Relaxed structures from a DFT study of W substituting for Sc at the Σ5 (210)[001] symmetric tilt grain boundary in L12 Al3Sc

They can include metastable forms and reference structures, such as a clean host or a free molecule. Learned potentials proposed many of the starting structures, and made any amorphous part.

A periodic cell (Al81Sc26W), relaxed in r2SCAN:
108
Lattice="12.2598 0 0 0 12.2598 0 0 0 12.2598" pbc="T T T"
W 0.001 0 0
Sc 4.095 0.001 0
Sc 8.167 0 0
Al 2.009 2.008 -0.001
Al 6.131 2.041 -0.001
Al 10.253 2.006 0
Sc 0.001 4.093 0
Sc 4.079 4.079 0
Sc 8.183 4.079 -0.001
Al 2.042 6.131 0
Al 6.131 6.13 0
Al 10.219 6.13 0
Sc 0.001 8.168 0
Sc 4.079 8.182 0.001
Sc 8.182 8.182 0
Al 6.13 10.22 0.001
Al 2.009 10.255 0
Al 10.252 10.253 0.001
Al 2.009 0 2.009
Al 6.131 0 2.041
Al 10.252 0.001 2.007
Al 0.001 2.006 2.007
Al 4.072 2.039 2.039
Al 8.191 2.04 2.039
Al 2.04 4.071 2.039
Al 6.132 4.091 2.042
Al 10.222 4.071 2.039
Al 0.001 6.13 2.042
Al 4.091 6.13 2.04
Al 8.17 6.13 2.041
Al 2.04 8.19 2.039
Al 6.131 8.17 2.042
Al 10.222 8.19 2.039
Al 4.072 10.221 2.039
Al 8.19 10.221 2.039
Al 0.002 10.254 2.008
Sc 0 0 4.094
Sc 4.079 0 4.079
Sc 8.183 0.001 4.079
Al 2.039 2.039 4.071
Al 6.131 2.04 4.093
Al 10.222 2.04 4.071
Sc 0.001 4.078 4.078
Sc 4.08 4.08 4.08
Sc 8.182 4.081 4.081
Al 2.04 6.13 4.09
Al 6.13 6.13 4.081
Al 10.221 6.131 4.092
Sc 0.001 8.183 4.078
Sc 4.081 8.18 4.08
Sc 8.181 8.181 4.081
Al 2.039 10.221 4.071
Al 6.13 10.221 4.092
Al 10.222 10.222 4.071
Al 2.043 0.001 6.13
Al 6.131 0.001 6.13
Al 10.219 0.001 6.13
Al 0.001 2.042 6.13
Al 4.093 2.04 6.13
Al 8.169 2.04 6.13
Al 2.04 4.09 6.13
Al 6.13 4.08 6.13
Al 10.22 4.091 6.13
Al 0.001 6.13 6.13
Al 4.083 6.131 6.131
Al 8.178 6.13 6.129
Al 2.042 8.17 6.13
Al 6.131 8.18 6.13
Al 10.221 8.171 6.13
Al 0.001 10.219 6.13
Al 4.093 10.221 6.13
Al 8.169 10.221 6.13
Sc 0.002 0.001 8.166
Sc 4.079 0.001 8.181
Sc 8.183 0.001 8.181
Al 2.039 2.039 8.189
Al 6.131 2.04 8.168
Al 10.222 2.04 8.189
Sc 0.001 4.078 8.182
Sc 4.081 4.08 8.179
Sc 8.181 4.081 8.18
Al 2.04 6.13 8.168
Al 6.131 6.131 8.179
Al 10.222 6.131 8.169
Sc 0.001 8.183 8.181
Sc 4.08 8.18 8.179
Sc 8.181 8.181 8.18
Al 2.04 10.221 8.189
Al 6.131 10.221 8.167
Al 10.222 10.222 8.189
Al 6.13 0.001 10.219
Al 4.072 2.04 10.221
Al 8.19 2.04 10.221
Al 2.04 4.071 10.221
Al 6.131 4.09 10.218
Al 10.222 4.071 10.221
Al 0.001 6.131 10.218
Al 4.091 6.131 10.219
Al 8.17 6.131 10.22
Al 2.04 8.19 10.22
Al 6.13 8.17 10.218
Al 10.222 8.19 10.221
Al 4.071 10.221 10.221
Al 8.19 10.222 10.221
Al 2.009 0 10.252
Al 10.253 0.002 10.251
Al 0 2.007 10.252
Al 0.001 10.255 10.252

A periodic cell (Al126Sc41W), relaxed in r2SCAN with the first 24 atoms held:
168
Lattice="12.2598 0 0 0 9.1379 0 0 0 26.415" pbc="T T T"
Al 2.043 1.541 0.216
Al 6.13 1.541 0.216
Al 10.217 1.541 0.216
Sc 0 8.482 0.871
Sc 4.087 8.482 0.871
Sc 8.173 8.482 0.871
Al 2.043 4.019 1.262
Al 6.13 4.019 1.262
Al 10.217 4.019 1.262
Al 0 2.273 1.929
Al 4.087 2.273 1.929
Al 8.173 2.273 1.929
Al 0 6.841 24.487
Al 4.087 6.841 24.487
Al 8.173 6.841 24.487
Al 2.043 8.588 25.153
Al 6.13 8.588 25.153
Al 10.217 8.588 25.153
Sc 0 3.913 25.544
Sc 4.087 3.913 25.544
Sc 8.173 3.913 25.544
Al 2.043 6.11 26.199
Al 6.13 6.11 26.199
Al 10.217 6.11 26.199
Al 2.048 6.932 2.251
Al 6.131 6.929 2.256
Al 10.216 6.931 2.251
Al 2.045 0.472 2.857
Al 6.13 0.468 2.861
Al 10.216 0.472 2.858
Sc 0 5.038 2.966
Sc 4.089 5.032 2.972
Sc 8.171 5.033 2.972
Al 0 7.809 3.817
Al 4.089 7.803 3.83
Al 8.17 7.803 3.83
Al 2.042 3.211 3.879
Al 6.128 3.214 3.889
Al 10.214 3.212 3.879
Sc -0.001 1.403 4.742
Sc 4.086 1.401 4.745
Sc 8.171 1.401 4.745
Al 2.046 5.941 4.805
Al 6.129 5.937 4.819
Al 10.213 5.941 4.805
Al 2.047 8.711 5.642
Al 6.129 8.7 5.648
Al 10.212 8.711 5.643
Al -0.001 4.135 5.691
Al 4.093 4.13 5.713
Al 8.164 4.131 5.713
Al 2.045 2.302 6.596
Al 6.129 2.313 6.61
Al 10.214 2.302 6.596
Sc 0 6.882 6.572
Sc 4.081 6.875 6.611
Sc 8.176 6.876 6.611
Al -0.001 0.487 7.464
Al 4.08 0.484 7.49
Al 8.179 0.484 7.49
Al 6.13 5.042 7.575
Al 2.038 5.054 7.554
Al 10.221 5.054 7.553
Sc 0 3.231 8.424
Al 2.025 7.814 8.374
Al 6.128 7.797 8.397
Al 10.233 7.814 8.373
Sc 4.064 3.208 8.478
Sc 8.195 3.208 8.479
Al 2.015 1.389 9.306
Al 6.13 1.391 9.322
Al 10.244 1.388 9.306
Al -0.001 5.991 9.348
Al 4.04 5.943 9.396
Al 8.218 5.944 9.395
W -0.001 8.756 9.973
Sc 4.08 8.697 10.214
Sc 8.177 8.696 10.215
Al 2.006 4.156 10.34
Al 10.253 4.155 10.34
Al 6.128 4.103 10.358
Al 6.127 6.782 10.946
Al 1.932 6.917 10.96
Al 10.323 6.917 10.96
Al 12.258 2.245 11.194
Al 4.035 2.272 11.28
Al 8.221 2.272 11.28
Al 1.888 0.423 11.86
Al 10.37 0.422 11.86
Al 6.128 0.563 11.926
Sc 4.029 5.207 12.311
Sc 8.232 5.209 12.31
Sc -0.001 5.246 12.369
Al 1.985 2.949 12.953
Al 10.268 2.947 12.952
Al 6.125 3.029 12.983
Al 6.13 7.61 13.415
Al 2.066 7.558 13.493
Al 10.196 7.558 13.493
Sc 4.038 0.667 14.032
Sc 8.222 0.666 14.032
Sc -0.001 0.617 14.123
Al 6.131 5.136 14.439
Al 2.044 5.06 14.483
Al 10.216 5.059 14.483
Al 0 6.831 15.149
Al 4.085 6.853 15.134
Al 8.174 6.855 15.135
Al 6.132 2.188 15.439
Al 2.04 2.219 15.455
Al 10.221 2.22 15.454
Al 6.133 8.671 16.047
Al 2.053 8.671 16.084
Al 10.212 8.672 16.084
Sc -0.001 4.101 16.201
Sc 4.104 4.101 16.184
Sc 8.157 4.103 16.186
Al 4.085 1.331 17.025
Al 8.175 1.332 17.026
Al 0 1.339 17.051
Al 2.05 5.929 17.092
Al 6.132 5.93 17.087
Al 10.212 5.93 17.092
Al 2.047 3.201 18.025
Al 6.13 3.197 18.014
Al 10.212 3.201 18.026
Sc 0 7.744 17.954
Sc 4.09 7.742 17.957
Sc 8.169 7.742 17.957
Al 2.044 0.446 18.862
Al 6.13 0.445 18.851
Al 10.215 0.445 18.863
Al -0.001 5.019 18.923
Al 4.088 5.018 18.916
Al 8.17 5.018 18.916
Sc 0 2.279 19.818
Sc 4.089 2.275 19.811
Sc 8.17 2.276 19.812
Al 2.043 6.843 19.813
Al 6.13 6.847 19.814
Al 10.216 6.844 19.813
Al 0 8.674 20.71
Al 4.088 8.673 20.709
Al 8.172 8.674 20.709
Al 2.043 4.109 20.769
Al 6.129 4.109 20.766
Al 10.215 4.109 20.769
Al 2.044 1.351 21.603
Al 6.13 1.35 21.602
Al 10.215 1.35 21.603
Sc -0.001 5.949 21.675
Sc 4.087 5.948 21.673
Sc 8.171 5.949 21.673
Al 2.042 7.763 22.534
Al 6.128 7.764 22.532
Al 10.214 7.764 22.533
Al -0.001 3.219 22.589
Al 4.087 3.219 22.588
Al 8.172 3.219 22.587
Sc 0 0.452 23.44
Sc 4.086 0.452 23.438
Sc 8.173 0.452 23.438
Al 2.041 5.024 23.556
Al 6.127 5.026 23.556
Al 10.213 5.024 23.555
Al 2.043 2.35 24.162
Al 6.13 2.351 24.161
Al 10.215 2.35 24.162

A periodic cell (Al126Sc41W), relaxed in r2SCAN with the first 24 atoms held:
168
Lattice="12.2598 0 0 0 9.1379 0 0 0 26.415" pbc="T T T"
Al 2.043 1.541 0.216
Al 6.13 1.541 0.216
Al 10.217 1.541 0.216
Sc 0 8.482 0.871
Sc 4.087 8.482 0.871
Sc 8.173 8.482 0.871
Al 2.043 4.019 1.262
Al 6.13 4.019 1.262
Al 10.217 4.019 1.262
Al 0 2.273 1.929
Al 4.087 2.273 1.929
Al 8.173 2.273 1.929
Al 0 6.841 24.487
Al 4.087 6.841 24.487
Al 8.173 6.841 24.487
Al 2.043 8.588 25.153
Al 6.13 8.588 25.153
Al 10.217 8.588 25.153
Sc 0 3.913 25.544
Sc 4.087 3.913 25.544
Sc 8.173 3.913 25.544
Al 2.043 6.11 26.199
Al 6.13 6.11 26.199
Al 10.217 6.11 26.199
Al 2.047 6.906 2.265
Al 6.132 6.904 2.268
Al 10.217 6.905 2.264
Al 2.046 0.443 2.869
Al 6.13 0.442 2.873
Al 10.215 0.443 2.871
Sc 0.001 5.007 2.989
Sc 4.088 5.007 2.998
Sc 8.173 5.007 2.998
Al -0.001 7.768 3.842
Al 4.085 7.771 3.849
Al 8.175 7.771 3.848
Al 2.043 3.171 3.887
Al 6.128 3.173 3.891
Al 10.215 3.172 3.888
Sc -0.001 1.352 4.753
Sc 4.089 1.354 4.766
Sc 8.169 1.354 4.766
Al 2.042 5.9 4.831
Al 6.13 5.899 4.841
Al 10.218 5.9 4.83
Al -0.001 4.069 5.71
Al 4.089 4.077 5.729
Al 8.168 4.077 5.729
Al 2.041 8.647 5.681
Al 10.217 8.648 5.681
Al 6.128 8.651 5.685
Al 2.041 2.238 6.609
Al 6.13 2.242 6.628
Al 10.217 2.238 6.61
Sc -0.001 6.805 6.635
Sc 4.082 6.818 6.643
Sc 8.177 6.818 6.642
Al -0.001 0.401 7.517
Al 4.089 0.407 7.552
Al 8.172 0.408 7.551
Al 2.045 4.972 7.56
Al 6.13 4.99 7.602
Al 10.216 4.972 7.559
Sc -0.001 3.131 8.454
Sc 4.079 3.143 8.48
Sc 8.18 3.144 8.48
Al 2.032 7.699 8.477
Al 6.13 7.744 8.455
Al 10.226 7.701 8.476
Al 2.047 1.3 9.322
Al 6.13 1.317 9.348
Al 10.211 1.3 9.321
Al -0.001 5.848 9.383
Al 4.041 5.868 9.428
Al 8.215 5.868 9.429
Al 2.046 4.018 10.322
Al 10.21 4.017 10.323
Al 6.128 4.056 10.345
Sc -0.001 8.643 10.275
Sc 4.051 8.598 10.344
Sc 8.207 8.597 10.342
Al 6.127 6.703 10.972
Al 12.258 2.233 11.227
Al 1.893 6.64 11.17
Al 10.36 6.641 11.166
Al 4.071 2.284 11.292
Al 8.187 2.283 11.291
Al 2.029 0.632 11.945
Al 6.13 0.608 11.944
Al 10.23 0.631 11.944
W 12.257 4.764 11.875
Sc 4.091 5.135 12.31
Sc 8.167 5.137 12.311
Al 1.94 3.079 13.018
Al 6.128 3.059 13.007
Al 10.314 3.078 13.016
Al 6.129 7.684 13.393
Al 2.145 7.848 13.513
Al 10.122 7.847 13.513
Sc 4.116 0.81 14.085
Sc 8.147 0.808 14.087
Sc 12.258 0.789 14.08
Al 1.811 5.371 14.152
Al 10.451 5.369 14.153
Al 6.13 5.225 14.409
Al 4.086 6.961 15.097
Al 8.174 6.963 15.097
Al 0.001 7.095 15.141
Al 2.026 2.274 15.47
Al 6.132 2.313 15.476
Al 10.237 2.276 15.47
Sc 4.025 4.208 16.045
Sc 8.238 4.209 16.044
Sc 0.001 4.21 16.065
Al 2.052 8.806 16.11
Al 6.132 8.761 16.059
Al 10.213 8.806 16.11
Al 0.001 1.434 17.046
Al 4.083 1.44 17.029
Al 8.178 1.442 17.03
Al 2.016 6.034 16.991
Al 6.132 6.001 17.042
Al 10.248 6.036 16.991
Sc 4.084 7.822 17.931
Sc 8.176 7.823 17.93
Al 2.036 3.309 17.973
Al 6.132 3.308 17.978
Al 10.227 3.311 17.973
Sc 0.002 7.845 17.978
Al 6.131 0.527 18.829
Al 2.048 0.532 18.851
Al 10.214 0.532 18.851
Al 0 5.1 18.859
Al 4.079 5.085 18.852
Al 8.182 5.087 18.853
Sc 0.001 2.356 19.8
Sc 4.086 2.351 19.792
Sc 8.174 2.353 19.793
Al 2.048 6.902 19.781
Al 6.13 6.902 19.775
Al 10.212 6.902 19.781
Al 2.044 4.172 20.739
Al 6.13 4.171 20.729
Al 10.215 4.173 20.738
Al 0.001 8.737 20.706
Al 4.089 8.731 20.694
Al 8.173 8.732 20.693
Al 2.046 1.408 21.595
Al 6.13 1.402 21.589
Al 10.215 1.408 21.594
Sc 0 5.997 21.646
Sc 4.09 5.993 21.643
Sc 8.17 5.993 21.643
Al 2.044 7.801 22.52
Al 6.129 7.8 22.52
Al 10.213 7.802 22.519
Al 0.001 3.263 22.577
Al 4.087 3.258 22.573
Al 8.173 3.259 22.573
Sc 0 0.483 23.439
Sc 4.088 0.479 23.439
Sc 8.173 0.48 23.439
Al 2.042 5.054 23.542
Al 6.127 5.053 23.54
Al 10.213 5.054 23.542
Al 2.043 2.379 24.156
Al 6.13 2.378 24.154
Al 10.216 2.38 24.155

A slab (Al126Sc41W), relaxed in r2SCAN with the first 24 atoms held:
168
Lattice="12.2598 0 0 0 9.1379 0 0 0 38.92" pbc="T T F"
Al 0.001 6.84 17.536
Al 4.088 6.84 17.536
Al 8.174 6.84 17.536
Al 2.044 8.568 18.208
Al 6.131 8.568 18.208
Al 10.217 8.568 18.208
Sc 0.001 3.914 18.576
Sc 4.088 3.914 18.576
Sc 8.174 3.914 18.576
Al 2.044 6.105 19.265
Al 6.131 6.105 19.265
Al 10.217 6.105 19.265
Al 2.044 1.536 19.653
Al 6.131 1.536 19.653
Al 10.217 1.536 19.653
Sc 0.001 8.483 20.342
Sc 4.088 8.483 20.342
Sc 8.174 8.483 20.342
Al 2.044 3.999 20.71
Al 6.131 3.999 20.71
Al 10.217 3.999 20.71
Al 0.001 2.271 21.382
Al 4.088 2.271 21.382
Al 8.174 2.271 21.382
Al 2.038 7.719 6.491
Al 6.125 7.719 6.491
Al 10.211 7.719 6.491
Sc 4.083 0.463 7.272
Sc 8.169 0.463 7.272
Sc 12.256 0.463 7.272
Al 2.037 5.132 7.479
Al 6.124 5.132 7.479
Al 10.211 5.132 7.479
Al 4.082 6.81 8.111
Al 8.169 6.81 8.111
Al 12.256 6.81 8.111
Al 2.041 2.309 8.267
Al 6.128 2.309 8.267
Al 10.214 2.309 8.267
Al 2.04 8.657 9.119
Al 6.127 8.657 9.119
Al 10.213 8.657 9.119
Sc 4.083 4.129 9.238
Sc 8.17 4.129 9.238
Sc 12.256 4.129 9.239
Al 4.083 1.377 10.037
Al 8.17 1.377 10.037
Al 12.257 1.377 10.037
Al 2.039 5.965 10.127
Al 6.126 5.965 10.126
Al 10.213 5.965 10.127
Al 2.04 3.197 11.014
Al 6.127 3.198 11.014
Al 10.214 3.197 11.014
Sc 4.083 7.788 11.017
Sc 8.17 7.788 11.017
Sc 12.256 7.787 11.017
Al 2.041 0.475 11.905
Al 6.127 0.476 11.905
Al 10.214 0.476 11.905
Al 4.083 5.045 11.952
Al 8.17 5.045 11.952
Al 12.257 5.045 11.952
Sc 4.084 2.298 12.838
Sc 8.171 2.298 12.838
Sc 12.257 2.298 12.838
Al 2.041 6.865 12.859
Al 6.128 6.865 12.858
Al 10.214 6.865 12.859
Al 2.042 4.127 13.799
Al 6.128 4.127 13.798
Al 10.214 4.127 13.799
Al 4.084 8.694 13.765
Al 8.17 8.694 13.764
Al 12.257 8.694 13.765
Al 2.041 1.368 14.644
Al 6.127 1.369 14.644
Al 10.213 1.369 14.644
Sc 4.085 5.963 14.721
Sc 8.171 5.963 14.721
Sc 12.258 5.963 14.721
Al -0.001 3.231 15.619
Al 4.086 3.231 15.619
Al 8.172 3.231 15.619
Al 2.041 7.78 15.586
Al 6.127 7.78 15.585
Al 10.214 7.78 15.586
Sc 0 0.466 16.505
Sc 4.087 0.465 16.505
Sc 8.173 0.466 16.505
Al 2.043 5.036 16.596
Al 6.129 5.036 16.596
Al 10.215 5.036 16.596
Al 2.044 2.368 17.192
Al 6.13 2.368 17.192
Al 10.216 2.369 17.192
Al 2.046 6.943 21.725
Al 6.131 6.941 21.729
Al 10.215 6.943 21.725
Al 2.044 0.473 22.32
Al 6.13 0.467 22.324
Al 10.216 0.473 22.321
Sc 0 5.042 22.407
Sc 4.087 5.037 22.412
Sc 8.174 5.037 22.412
Al 2.042 3.214 23.328
Al 6.128 3.217 23.336
Al 10.215 3.214 23.328
Al 0 7.807 23.293
Al 4.089 7.803 23.303
Al 8.171 7.803 23.303
Sc -0.001 1.401 24.198
Sc 4.087 1.398 24.203
Sc 8.171 1.399 24.203
Al 2.044 5.944 24.269
Al 6.129 5.939 24.279
Al 10.215 5.944 24.27
Al -0.001 4.138 25.137
Al 2.043 8.708 25.122
Al 6.13 8.695 25.126
Al 10.215 8.709 25.123
Al 4.093 4.134 25.157
Al 8.165 4.134 25.156
Al 2.041 2.297 26.051
Al 6.129 2.307 26.066
Al 10.218 2.298 26.051
Sc -0.001 6.878 26.057
Sc 4.076 6.875 26.09
Sc 8.18 6.874 26.09
Al 12.258 0.484 26.949
Al 4.074 0.479 26.967
Al 8.184 0.479 26.968
Al 2.041 5.061 27.007
Al 6.13 5.051 27.022
Al 10.218 5.062 27.007
Sc 4.069 3.22 27.906
Sc 8.188 3.219 27.906
Sc -0.001 3.254 27.862
Al 2.011 7.794 27.903
Al 6.128 7.767 27.914
Al 10.244 7.793 27.904
Al 2.013 1.391 28.768
Al 6.128 1.389 28.785
Al 10.246 1.389 28.765
Al 4.056 5.953 28.878
Al 8.202 5.953 28.878
Al 12.257 6.024 28.877
W 0 8.779 29.497
Sc 4.068 8.686 29.687
Sc 8.19 8.687 29.688
Al 2.013 4.108 29.77
Al 6.128 4.078 29.805
Al 10.244 4.105 29.77
Al 6.13 6.853 30.649
Al 12.258 2.225 30.666
Al 1.932 6.973 30.657
Al 10.322 6.971 30.659
Al 4.056 2.217 30.8
Al 8.198 2.216 30.802
Al 1.899 0.48 31.366
Al 10.36 0.478 31.365
Al 6.128 0.567 31.414
Sc 4.001 5.034 31.623
Sc 8.253 5.032 31.625
Sc 12.256 4.993 31.643
Al 1.983 3.061 32.381
Al 10.268 3.057 32.38
Al 6.125 3.162 32.413

A slab (Al126Sc41W), relaxed in r2SCAN with the first 24 atoms held:
168
Lattice="12.2598 0 0 0 9.1379 0 0 0 38.92" pbc="T T F"
Al 0.001 6.84 17.536
Al 4.088 6.84 17.536
Al 8.174 6.84 17.536
Al 2.044 8.568 18.208
Al 6.131 8.568 18.208
Al 10.217 8.568 18.208
Sc 0.001 3.914 18.576
Sc 4.088 3.914 18.576
Sc 8.174 3.914 18.576
Al 2.044 6.105 19.265
Al 6.131 6.105 19.265
Al 10.217 6.105 19.265
Al 2.044 1.536 19.653
Al 6.131 1.536 19.653
Al 10.217 1.536 19.653
Sc 0.001 8.483 20.342
Sc 4.088 8.483 20.342
Sc 8.174 8.483 20.342
Al 2.044 3.999 20.71
Al 6.131 3.999 20.71
Al 10.217 3.999 20.71
Al 0.001 2.271 21.382
Al 4.088 2.271 21.382
Al 8.174 2.271 21.382
Al 2.038 7.72 6.492
Al 6.124 7.72 6.491
Al 10.211 7.72 6.492
Sc 4.082 0.464 7.273
Sc 8.169 0.463 7.273
Sc 12.255 0.464 7.273
Al 2.037 5.133 7.479
Al 6.124 5.133 7.479
Al 10.21 5.133 7.479
Al 4.082 6.811 8.111
Al 8.168 6.811 8.111
Al 12.255 6.811 8.111
Al 2.041 2.31 8.267
Al 6.127 2.31 8.267
Al 10.214 2.31 8.267
Al 2.039 8.658 9.119
Al 6.126 8.658 9.119
Al 10.213 8.658 9.119
Sc 4.083 4.13 9.239
Sc 8.169 4.13 9.238
Sc 12.256 4.13 9.239
Al 4.083 1.378 10.037
Al 8.17 1.378 10.037
Al 12.256 1.379 10.037
Al 2.039 5.966 10.127
Al 6.126 5.966 10.127
Al 10.212 5.966 10.127
Al 2.04 3.199 11.014
Al 6.127 3.199 11.014
Al 10.213 3.199 11.014
Sc 4.083 7.789 11.018
Sc 8.169 7.789 11.018
Sc 12.256 7.789 11.018
Al 2.041 0.477 11.906
Al 6.127 0.477 11.906
Al 10.214 0.477 11.906
Al 4.083 5.046 11.952
Al 8.169 5.046 11.952
Al 12.256 5.046 11.952
Sc 4.084 2.299 12.838
Sc 8.17 2.299 12.838
Sc 12.257 2.299 12.838
Al 2.041 6.866 12.859
Al 6.127 6.866 12.859
Al 10.214 6.866 12.859
Al 2.041 4.128 13.799
Al 6.128 4.129 13.799
Al 10.214 4.128 13.799
Al 4.083 8.695 13.765
Al 8.17 8.695 13.765
Al 12.257 8.696 13.765
Al 2.04 1.37 14.645
Al 6.127 1.37 14.644
Al 10.213 1.37 14.644
Sc 4.084 5.965 14.721
Sc 8.171 5.964 14.721
Sc 12.258 5.965 14.721
Al -0.001 3.232 15.618
Al 4.086 3.232 15.619
Al 8.172 3.232 15.618
Al 2.041 7.781 15.586
Al 6.127 7.781 15.586
Al 10.214 7.781 15.586
Sc 0 0.467 16.506
Sc 4.086 0.467 16.507
Sc 8.173 0.467 16.506
Al 2.043 5.037 16.596
Al 6.129 5.037 16.596
Al 10.216 5.037 16.596
Al 2.043 2.37 17.192
Al 6.13 2.369 17.192
Al 10.217 2.37 17.192
Al 2.048 6.942 21.723
Al 6.13 6.942 21.727
Al 10.212 6.943 21.723
Al 2.047 0.47 22.32
Al 6.129 0.471 22.327
Al 10.211 0.47 22.32
Sc 0 5.043 22.399
Sc 4.09 5.038 22.413
Sc 8.17 5.039 22.413
Al 2.044 3.211 23.325
Al 6.127 3.212 23.334
Al 10.211 3.211 23.325
Al -0.001 7.806 23.292
Al 4.089 7.804 23.303
Al 8.17 7.805 23.304
Sc 4.09 1.393 24.212
Sc 8.166 1.393 24.213
Sc 12.258 1.395 24.192
Al 2.047 5.945 24.264
Al 6.128 5.945 24.279
Al 10.208 5.946 24.263
Al 12.257 4.13 25.12
Al 2.044 8.698 25.126
Al 6.128 8.7 25.14
Al 10.212 8.698 25.125
Al 4.09 4.13 25.153
Al 8.165 4.131 25.152
Al 2.048 2.293 26.046
Al 10.209 2.293 26.045
Al 6.127 2.294 26.082
Sc 4.095 6.879 26.085
Sc 8.16 6.88 26.085
Sc 12.257 6.87 26.062
Al 12.257 0.477 26.947
Al 4.095 0.473 27.009
Al 8.159 0.473 27.008
Al 2.053 5.046 26.964
Al 10.202 5.046 26.963
Al 6.128 5.056 27.033
Sc 12.256 3.227 27.842
Sc 4.082 3.225 27.904
Sc 8.171 3.224 27.901
Al 2.042 7.76 27.913
Al 10.213 7.761 27.912
Al 6.127 7.78 27.957
Al 2.045 1.383 28.789
Al 6.127 1.394 28.848
Al 10.209 1.383 28.788
Al 12.257 5.961 28.765
Al 4.079 5.951 28.884
Al 8.175 5.951 28.884
Al 2.05 4.107 29.673
Al 10.202 4.106 29.672
Sc 12.258 8.701 29.658
Al 6.126 4.098 29.795
Sc 4.032 8.665 29.775
Sc 8.223 8.666 29.772
Al 12.255 2.251 30.614
Al 6.128 6.852 30.679
Al 1.875 6.821 30.779
Al 10.378 6.821 30.779
Al 4.047 2.255 30.862
Al 8.206 2.257 30.858
W 12.255 4.858 31.107
Al 1.98 0.61 31.469
Al 6.127 0.583 31.482
Al 10.273 0.609 31.467
Sc 4.042 5.047 31.616
Sc 8.21 5.048 31.615
Al 1.8 3.285 32.302
Al 10.446 3.281 32.301
Al 6.126 3.212 32.41
